Relaxed structures from a DFT study of Ge (Fd-3m); in tension along [111]

They can include metastable forms, forms that only their symmetry keeps from distorting, and reference structures, such as a clean host or a free molecule. Many lattices were held, and may come from another functional.

The crystal (Ge), relaxed in r2SCAN with its tensile strain held at 1% and its other strains free:
{"group": "R-3m", "cell": {"a": 4.012, "c": 9.938}, "sites": [["Ge", "6c", 0, 0, 0.1246]]}

The crystal (Ge), relaxed in r2SCAN with its tensile strain held at 2.5% and its other strains free:
{"group": "R-3m", "cell": {"a": 4.005, "c": 10.086}, "sites": [["Ge", "6c", 0, 0, 0.376]]}

The crystal (Ge), relaxed in r2SCAN with its tensile strain held at 5% and its other strains free:
{"group": "R-3m", "cell": {"a": 3.994, "c": 10.332}, "sites": [["Ge", "6c", 0, 0, 0.1232]]}

The crystal (Ge), relaxed in r2SCAN with its tensile strain held at 7.5% and its other strains free:
{"group": "R-3m", "cell": {"a": 3.986, "c": 10.578}, "sites": [["Ge", "6c", 0, 0, 0.3774]]}

The crystal (Ge), relaxed in r2SCAN with its tensile strain held at 10% and its other strains free:
{"group": "R-3m", "cell": {"a": 3.978, "c": 10.824}, "sites": [["Ge", "6c", 0, 0, 0.1223]]}

The crystal (Ge), relaxed in r2SCAN with its tensile strain held at 12.5% and its other strains free:
{"group": "R-3m", "cell": {"a": 3.974, "c": 11.07}, "sites": [["Ge", "6c", 0, 0, 0.3777]]}

The crystal (Ge), relaxed in r2SCAN with its tensile strain held at 15% and its other strains free:
{"group": "R-3m", "cell": {"a": 3.969, "c": 11.316}, "sites": [["Ge", "6c", 0, 0, 0.3775]]}

The crystal (Ge), relaxed in r2SCAN with its tensile strain held at 20% and its other strains free:
{"group": "R-3m", "cell": {"a": 3.957, "c": 11.808}, "sites": [["Ge", "6c", 0, 0, 0.3758]]}

The crystal (Ge), relaxed in r2SCAN with its tensile strain held at 17.5% and its other strains free:
{"group": "R-3m", "cell": {"a": 3.964, "c": 11.562}, "sites": [["Ge", "6c", 0, 0, 0.1232]]}

The crystal (Ge), relaxed in r2SCAN with its tensile strain held at 22.5% and its other strains free:
{"group": "R-3m", "cell": {"a": 3.968, "c": 12.054}, "sites": [["Ge", "6c", 0, 0, 0.1269]]}

The crystal (Ge), relaxed in PBEsol with its tensile strain held at 1% and its other strains free:
{"group": "R-3m", "cell": {"a": 4.007, "c": 9.928}, "sites": [["Ge", "6c", 0, 0, 0.3755]]}

The crystal (Ge), relaxed in PBEsol with its tensile strain held at 2.5% and its other strains free:
{"group": "R-3m", "cell": {"a": 3.999, "c": 10.075}, "sites": [["Ge", "6c", 0, 0, 0.3762]]}

The crystal (Ge), relaxed in PBEsol with its tensile strain held at 5% and its other strains free:
{"group": "R-3m", "cell": {"a": 3.987, "c": 10.321}, "sites": [["Ge", "6c", 0, 0, 0.377]]}

The crystal (Ge), relaxed in PBEsol with its tensile strain held at 7.5% and its other strains free:
{"group": "R-3m", "cell": {"a": 3.978, "c": 10.567}, "sites": [["Ge", "6c", 0, 0, 0.1224]]}

The crystal (Ge), relaxed in PBEsol with its tensile strain held at 10% and its other strains free:
{"group": "R-3m", "cell": {"a": 3.97, "c": 10.813}, "sites": [["Ge", "6c", 0, 0, 0.378]]}

The crystal (Ge), relaxed in PBEsol with its tensile strain held at 12.5% and its other strains free:
{"group": "R-3m", "cell": {"a": 3.962, "c": 11.058}, "sites": [["Ge", "6c", 0, 0, 0.3783]]}

The crystal (Ge), relaxed in PBEsol with its tensile strain held at 15% and its other strains free:
{"group": "R-3m", "cell": {"a": 3.952, "c": 11.304}, "sites": [["Ge", "6c", 0, 0, 0.1215]]}

The crystal (Ge), relaxed in PBEsol with its tensile strain held at 20% and its other strains free:
{"group": "R-3m", "cell": {"a": 3.933, "c": 11.796}, "sites": [["Ge", "6c", 0, 0, 0.3777]]}

The crystal (Ge), relaxed in PBEsol with its tensile strain held at 22.5% and its other strains free:
{"group": "R-3m", "cell": {"a": 3.919, "c": 12.041}, "sites": [["Ge", "6c", 0, 0, 0.1229]]}

The crystal (Ge), relaxed in PBEsol with its tensile strain held at 17.5% and its other strains free:
{"group": "R-3m", "cell": {"a": 3.943, "c": 11.55}, "sites": [["Ge", "6c", 0, 0, 0.3781]]}

The crystal (Ge), relaxed in PBEsol with its tensile strain held at 18.7% and its other strains free:
{"group": "R-3m", "cell": {"a": 3.937, "c": 11.668}, "sites": [["Ge", "6c", 0, 0, 0.1221]]}

The crystal (Ge), relaxed in RPBE with its tensile strain held at 1% and its other strains free:
{"group": "R-3m", "cell": {"a": 4.108, "c": 10.178}, "sites": [["Ge", "6c", 0, 0, 0.1245]]}

The crystal (Ge), relaxed in RPBE with its tensile strain held at 2.5% and its other strains free:
{"group": "R-3m", "cell": {"a": 4.101, "c": 10.329}, "sites": [["Ge", "6c", 0, 0, 0.376]]}

The crystal (Ge), relaxed in RPBE with its tensile strain held at 5% and its other strains free:
{"group": "R-3m", "cell": {"a": 4.092, "c": 10.581}, "sites": [["Ge", "6c", 0, 0, 0.1233]]}

The crystal (Ge), relaxed in RPBE with its tensile strain held at 7.5% and its other strains free:
{"group": "R-3m", "cell": {"a": 4.086, "c": 10.833}, "sites": [["Ge", "6c", 0, 0, 0.1229]]}

The crystal (Ge), relaxed in RPBE with its tensile strain held at 10% and its other strains free:
{"group": "R-3m", "cell": {"a": 4.08, "c": 11.085}, "sites": [["Ge", "6c", 0, 0, 0.3774]]}

The crystal (Ge), relaxed in RPBE with its tensile strain held at 12.5% and its other strains free:
{"group": "R-3m", "cell": {"a": 4.072, "c": 11.337}, "sites": [["Ge", "6c", 0, 0, 0.1223]]}

The crystal (Ge), relaxed in RPBE with its tensile strain held at 15% and its other strains free:
{"group": "R-3m", "cell": {"a": 4.067, "c": 11.589}, "sites": [["Ge", "6c", 0, 0, 0.3774]]}

The crystal (Ge), relaxed in RPBE with its tensile strain held at 20% and its other strains free:
{"group": "R-3m", "cell": {"a": 4.063, "c": 12.092}, "sites": [["Ge", "6c", 0, 0, 0.1255]]}

The crystal (Ge), relaxed in RPBE with its tensile strain held at 18.75% and its other strains free:
{"group": "R-3m", "cell": {"a": 4.059, "c": 11.967}, "sites": [["Ge", "6c", 0, 0, 0.1241]]}

The crystal (Ge), relaxed in RPBE with its tensile strain held at 17.5% and its other strains free:
{"group": "R-3m", "cell": {"a": 4.063, "c": 11.841}, "sites": [["Ge", "6c", 0, 0, 0.3764]]}
